Relaxed crystal structures

Li4PbO4 (P-43m), relaxed in r2SCAN:
{"group": "P-43m", "cell": {"a": 4.58}, "sites": [["Pb", "1b", 0.5, 0.5, 0.5], ["Li", "1a", 0, 0, 0], ["Li", "3d", 0.5, 0, 0], ["O", "4e", 0.2365, 0.2365, 0.2365]]}

Li2HgO2 (Fddd), relaxed in r2SCAN:
{"group": "Fddd", "origin": 1, "cell": {"a": 9.365, "b": 7.051, "c": 6.978}, "sites": [["Hg", "8b", 0, 0, 0.5], ["Li", "16e", 0.1354, 0, 0], ["O", "16f", 0, 0.2126, 0]]}

Li2CdO2 (Fdd2), relaxed in r2SCAN:
{"group": "Fdd2", "cell": {"a": 7.41, "b": 6.669, "c": 8.695}, "sites": [["Cd", "8a", 0, 0, 0.385], ["Li", "8a", 0, 0, 0.0588], ["Li", "8a", 0, 0, 0.7918], ["O", "16b", 0.2177, -0.0101, -0.0633]]}

Li6Zn4O7 (R3), relaxed in r2SCAN:
{"group": "R3", "cell": {"a": 8.589, "c": 7.969}, "sites": [["Zn", "3a", 0, 0, 0], ["Zn", "9b", 0.2456, 0.1668, 0.3161], ["Li", "9b", 0.369, 0.9081, 0.2819], ["Li", "9b", 0.8143, 0.042, 0.7903], ["O", "3a", 0, 0, 0.2401], ["O", "9b", 0.3744, 0.8892, 0.5424], ["O", "9b", 0.2529, 0.2144, 0.5571]]}

Li2CdO2 (Fdd2), relaxed in HSE06:
{"group": "Fdd2", "cell": {"a": 7.348, "b": 6.702, "c": 8.856}, "sites": [["Cd", "8a", 0, 0, 0.385], ["Li", "8a", 0, 0, 0.0664], ["Li", "8a", 0, 0, 0.8012], ["O", "16b", 0.2184, -0.0115, -0.0537]]}
